Relaxed surfaces of Yb2TaN3 (C2/c)

Miller indices refer to the conventional cell with roughly a = 5.8 Å, b = 10.8 Å, c = 12.0 Å, beta = 87.0°. A slab's termination, or an adsorbate's site, needn't be the most stable one. Unless it was free, the lattice is the bulk crystal's, which may come from another functional.

A (101) slab (60 N, 20 Ta and 40 Yb atoms), relaxed in r2SCAN:
120
Lattice="10.5157 0 0 0 12.72 0 0 0 27.3551" pbc="T T F"
Ta 5.365 1.748 7.832
Ta 10.409 8.108 7.832
N 3.955 0.295 8.164
Yb 2.169 1.808 8.218
Yb 9.352 2.629 8.178
N 1.302 6.655 8.164
Yb 3.089 8.168 8.218
Yb 6.421 8.989 8.178
N 7.162 2.286 8.286
N 4.344 3.238 8.25
N 8.611 8.646 8.286
N 0.914 9.598 8.25
N 0.211 0.416 8.399
N 5.047 6.776 8.399
Yb 6.575 4.636 8.476
N 8.836 4.906 8.453
Yb 9.199 10.996 8.476
N 6.937 11.266 8.453
N 1.128 3.748 8.92
N 4.13 10.108 8.92
Yb 3.156 4.98 8.983
Yb 2.102 11.34 8.983
Ta 0.065 5.347 9.054
Ta 5.193 11.707 9.054
Ta 0.032 0.662 10.288
Yb 7.359 1.014 10.27
Ta 5.226 7.021 10.288
Yb 8.415 7.374 10.27
N 9.463 2.211 10.513
N 6.311 8.571 10.513
N 1.894 1.141 10.788
Yb 4.162 1.653 10.776
N 3.364 7.501 10.788
Yb 1.096 8.013 10.776
N 6.596 5.593 10.899
N 9.177 11.953 10.899
N 10.378 5.653 11.029
N 5.395 12.013 11.029
N 3.499 4.043 11.135
N 1.759 10.403 11.135
Yb 1.284 3.393 11.278
Yb 3.974 9.753 11.278
Yb 8.412 3.945 11.54
Yb 7.361 10.305 11.54
N 6.328 2.677 11.574
N 9.446 9.037 11.574
Ta 5.314 4.288 11.745
Ta 10.459 10.648 11.745
Yb 3.126 6.306 12.892
Yb 2.132 12.666 12.892
Ta 10.502 5.996 12.963
Ta 5.272 12.356 12.963
N 4.197 1.189 13.224
N 1.06 7.549 13.224
Yb 9.238 0.472 13.42
Yb 6.536 6.832 13.42
N 8.763 2.842 13.635
N 7.01 9.202 13.635
N 1.232 4.58 13.678
N 5.218 4.58 13.678
N 8.763 6.318 13.72
N 0.04 10.94 13.678
N 4.025 10.94 13.678
N 7.01 12.678 13.72
Yb 6.536 2.328 13.935
Yb 9.238 8.688 13.935
N 1.06 1.611 14.131
N 4.197 7.971 14.131
Ta 10.502 3.164 14.392
Ta 5.272 9.524 14.392
Yb 3.126 2.854 14.463
Yb 2.132 9.214 14.463
Ta 5.314 4.872 15.61
Ta 10.459 11.232 15.61
N 9.446 0.123 15.781
Yb 8.412 5.215 15.815
N 6.328 6.483 15.781
Yb 7.361 11.575 15.815
Yb 1.284 5.766 16.077
Yb 3.974 12.126 16.077
N 3.499 5.117 16.22
N 1.759 11.477 16.22
N 10.378 3.507 16.326
N 5.395 9.867 16.326
N 6.596 3.567 16.457
N 9.177 9.927 16.457
Yb 1.096 1.147 16.579
N 3.364 1.658 16.567
Yb 4.162 7.507 16.579
N 1.894 8.018 16.567
N 6.311 0.589 16.842
N 9.463 6.949 16.842
Yb 8.415 1.785 17.085
Ta 5.226 2.138 17.067
Yb 7.359 8.145 17.085
Ta 0.032 8.498 17.067
Ta 0.065 3.813 18.301
Ta 5.193 10.173 18.301
Yb 3.156 4.179 18.372
N 1.128 5.412 18.435
Yb 2.102 10.539 18.372
N 4.13 11.772 18.435
N 8.836 4.253 18.902
Yb 6.575 4.524 18.879
N 6.937 10.613 18.902
Yb 9.199 10.884 18.879
N 5.047 2.384 18.956
N 0.211 8.744 18.956
N 8.611 0.514 19.069
Yb 3.089 0.991 19.137
N 4.344 5.922 19.105
N 7.162 6.874 19.069
Yb 2.169 7.351 19.137
N 0.914 12.282 19.105
Yb 6.421 0.171 19.177
N 1.302 2.505 19.191
Yb 9.352 6.531 19.177
N 3.955 8.865 19.191
Ta 10.409 1.051 19.523
Ta 5.365 7.411 19.523

A (100) slab (48 N, 16 Ta and 32 Yb atoms), relaxed in r2SCAN with the first 44 atoms held:
96
Lattice="10.5157 0 0 0 11.7934 0 0 0 26.7579" pbc="T T F"
N 1.771 1.599 11.292
N 8.745 7.496 11.292
N 4.202 5.796 11.574
N 6.314 11.692 11.574
Yb 4.014 1.267 11.722
Yb 6.502 7.164 11.722
Yb 7.382 1.94 11.84
Ta 0.016 2.258 11.77
Yb 3.133 7.837 11.84
Ta 10.5 8.155 11.77
Yb 2.124 4.634 12.039
Yb 8.391 10.531 12.039
Ta 5.273 4.316 12.108
Ta 5.242 10.213 12.108
Yb 9.272 5.307 12.156
Yb 1.244 11.204 12.156
N 9.46 0.779 12.304
N 1.056 6.675 12.304
N 7.029 4.975 12.587
N 3.487 10.872 12.587
N 0.212 3.4 13.379
N 3.961 3.4 13.379
N 6.555 9.297 13.379
N 10.304 9.297 13.379
N 7.029 1.825 14.171
N 3.487 7.722 14.171
N 1.056 0.125 14.454
N 9.46 6.022 14.454
Yb 9.272 1.493 14.602
Ta 5.273 2.484 14.649
Yb 1.244 7.39 14.602
Ta 5.242 8.381 14.649
Yb 2.124 2.166 14.719
Yb 8.391 8.063 14.719
Yb 7.382 4.86 14.918
Yb 3.133 10.757 14.918
Ta 0.016 4.542 14.988
Yb 4.014 5.533 15.036
Ta 10.5 10.439 14.988
Yb 6.502 11.43 15.036
N 4.202 1.005 15.184
N 6.314 6.901 15.184
N 1.771 5.201 15.466
N 8.745 11.098 15.466
N 10.338 8.475 8.071
Yb 1.204 6.791 8.217
N 7.078 1.427 8.602
N 9.493 5.482 8.562
N 3.393 7.407 8.599
N 0.97 11.544 8.599
Yb 9.287 1.06 8.834
Ta 5.338 2.032 8.934
Yb 8.493 7.498 8.923
Ta 5.156 7.949 8.927
Yb 2.07 1.681 8.989
Yb 7.413 4.335 9.086
Yb 3.033 10.268 9.112
N 6.316 6.46 9.246
Ta 10.501 9.988 9.19
N 4.141 0.582 9.279
Yb 4.008 5.165 9.258
Yb 6.522 11.014 9.259
Ta 10.501 4.141 9.389
N 1.826 4.652 9.601
N 8.744 10.646 9.729
N 9.166 3.153 10.536
N 5.467 3.121 10.557
N 5.054 9.023 10.56
N 1.218 9.318 10.69
N 9.29 3.389 16.07
N 5.478 3.781 16.076
N 5.021 9.686 16.071
N 1.323 9.468 16.175
N 1.698 1.93 16.985
N 8.806 7.867 17.064
N 6.349 0.461 17.362
N 4.247 6.398 17.391
Ta 0.058 8.514 17.409
Yb 3.912 1.724 17.569
Yb 7.482 2.507 17.649
Ta 10.513 2.67 17.568
Yb 6.587 7.592 17.568
Yb 3.118 8.417 17.674
Ta 5.272 4.793 17.812
Ta 5.251 10.708 17.797
Yb 8.323 10.966 17.888
Yb 2.165 5.096 17.99
Yb 1.222 11.597 18.014
N 9.459 1.186 18.198
N 7.158 5.111 18.247
N 1.131 7.236 18.245
N 3.384 11.134 18.231
Yb 9.305 5.805 18.466
N 4.05 3.658 18.668
N 0.232 4.188 18.67
N 6.431 9.54 18.664

A (11-2) slab (36 N, 12 Ta and 24 Yb atoms), relaxed in r2SCAN with the first 24 atoms held:
72
Lattice="5.999 0 0 0.0078 16.0561 0 0 0 25.8712" pbc="T T F"
Yb 4.72 9.086 11.327
N 5.642 11.617 11.539
N 4.57 0.022 11.66
Yb 4.157 5.279 11.682
Yb 0.472 14.182 11.713
Yb 2.57 1.356 11.98
N 2.632 13.42 11.997
N 3.425 7.358 12.404
Ta 0.94 4.037 12.544
Ta 3.916 12.075 12.533
N 0.492 8.378 12.625
N 2.928 10.388 12.861
N 0.297 2.22 13.01
N 2.733 4.231 13.246
Ta 5.308 0.533 13.338
Ta 2.285 8.571 13.327
N 5.799 5.25 13.467
Yb 0.655 11.252 13.891
N 0.602 15.244 13.874
Yb 5.067 7.329 14.189
N 4.654 12.586 14.211
Yb 2.761 14.482 14.158
N 3.583 0.991 14.332
Yb 4.505 3.522 14.544
Yb 5.985 2.75 7.07
N 1.956 3.067 7.795
Yb 1.79 12.787 7.773
N 2.106 15.069 7.871
Yb 0.753 8.908 7.989
N 5.366 1.056 8.322
Yb 3.091 1.169 8.352
N 0.437 11.052 8.529
Ta 0.553 15.579 8.84
Ta 3.768 7.415 8.863
N 3.268 12.156 9.288
N 5.752 13.864 9.397
Ta 2.217 3.977 9.458
N 3.05 5.754 9.547
N 5.497 7.822 9.555
N 2.549 8.685 9.559
Ta 5.158 12.036 9.583
Yb 3.385 14.595 10.165
N 3.384 2.752 10.343
N 1.447 0.084 10.448
Yb 5.538 1.977 10.495
Yb 1.888 10.768 10.468
N 0.575 4.271 10.604
Yb 1.292 6.972 10.763
Yb 1.933 5.636 15.108
N 2.651 8.337 15.267
Yb 1.337 1.84 15.403
Yb 3.686 10.631 15.376
N 1.778 12.524 15.423
N 5.84 9.856 15.528
Yb 5.847 14.07 15.706
Ta 4.066 0.572 16.288
N 0.676 3.923 16.313
N 3.728 4.786 16.316
N 0.176 6.854 16.324
Ta 1.008 8.631 16.413
N 3.48 14.8 16.474
N 5.956 0.452 16.583
Ta 5.456 5.193 17.009
Ta 2.68 13.085 17.031
N 2.788 1.556 17.342
Yb 0.134 11.439 17.519
N 3.858 11.553 17.549
Yb 2.472 3.701 17.882
N 1.127 13.595 18
N 1.269 9.542 18.076
Yb 1.443 15.878 18.098
Yb 3.24 9.858 18.802

A (112) slab (36 N, 12 Ta and 24 Yb atoms), relaxed in r2SCAN with the first 24 atoms held:
72
Lattice="5.999 0 0 0.8805 15.0017 0 0 0 26.4644" pbc="T T F"
N 3.06 6.796 11.588
Yb 6.224 10.526 11.607
Yb 5.03 13.968 11.652
Yb 1.931 2.336 11.803
N 5.791 0.727 11.95
N 1.238 12.797 12.323
Ta 5.495 4.235 12.614
Ta 2.963 11.745 12.626
N 3.702 3.512 12.7
N 5.083 8.859 12.747
N 2.725 0.355 12.925
N 2.225 10.009 12.878
Ta 4.345 7.123 12.998
Ta 1.813 14.633 13.01
N 6.07 6.071 13.301
N 0.636 3.139 13.674
Yb 4.497 1.531 13.821
Yb 2.278 4.899 13.972
Yb 1.084 8.342 14.017
N 4.248 12.072 14.036
N 3.357 7.192 14.716
Yb 4.118 9.775 14.76
Yb 6.408 12.237 14.832
N 1.17 14.82 14.876
Yb 2.904 7.397 7.79
Yb 1.879 10.754 7.751
N 0.568 2.673 7.942
Yb 5.252 14.122 7.954
N 3.449 12.445 8.063
N 3.949 9.561 8.457
Ta 1.76 1.189 8.639
Ta 5.684 8.551 8.668
N 0.245 0.062 8.847
N 6.376 12.101 8.807
N 2.035 5.756 8.904
N 4.997 6.856 8.974
Ta 1.264 3.985 9.112
Ta 4.601 11.371 9.053
N 3.172 0.059 9.638
N 2.79 2.955 9.673
Yb 2.156 13.342 9.756
Yb 4.921 1.754 9.872
N 1.103 8.923 9.923
Yb 3.893 5.188 10.107
N 6.103 4.095 10.749
Yb 0.915 6.643 10.757
Yb 3.222 9.067 10.874
N 4.018 11.635 10.953
N 6.292 9.977 15.467
Yb 1.381 2.217 15.666
Yb 3.392 13.664 15.661
N 3.086 3.929 15.891
Yb 5.213 5.529 15.921
N 3.631 0.962 16.359
Ta 2.72 7.404 16.614
Ta 6.176 14.853 16.595
N 2.252 11.982 16.768
N 5.402 13.12 16.836
N 6.006 3.57 16.903
N 0.896 6.797 16.937
Ta 4.181 2.822 17.033
Ta 1.5 10.221 16.97
N 3.338 9.24 17.107
N 3.856 6.353 17.64
Yb 4.36 11.31 17.815
Yb 1.885 4.646 17.872
N 0.549 0.014 18.015
Yb 5.391 8.098 18.085
N 6.347 10.384 18.489
N 3.108 2.861 18.597
Yb 1.119 12.782 18.636
Yb 2.538 0.72 18.72
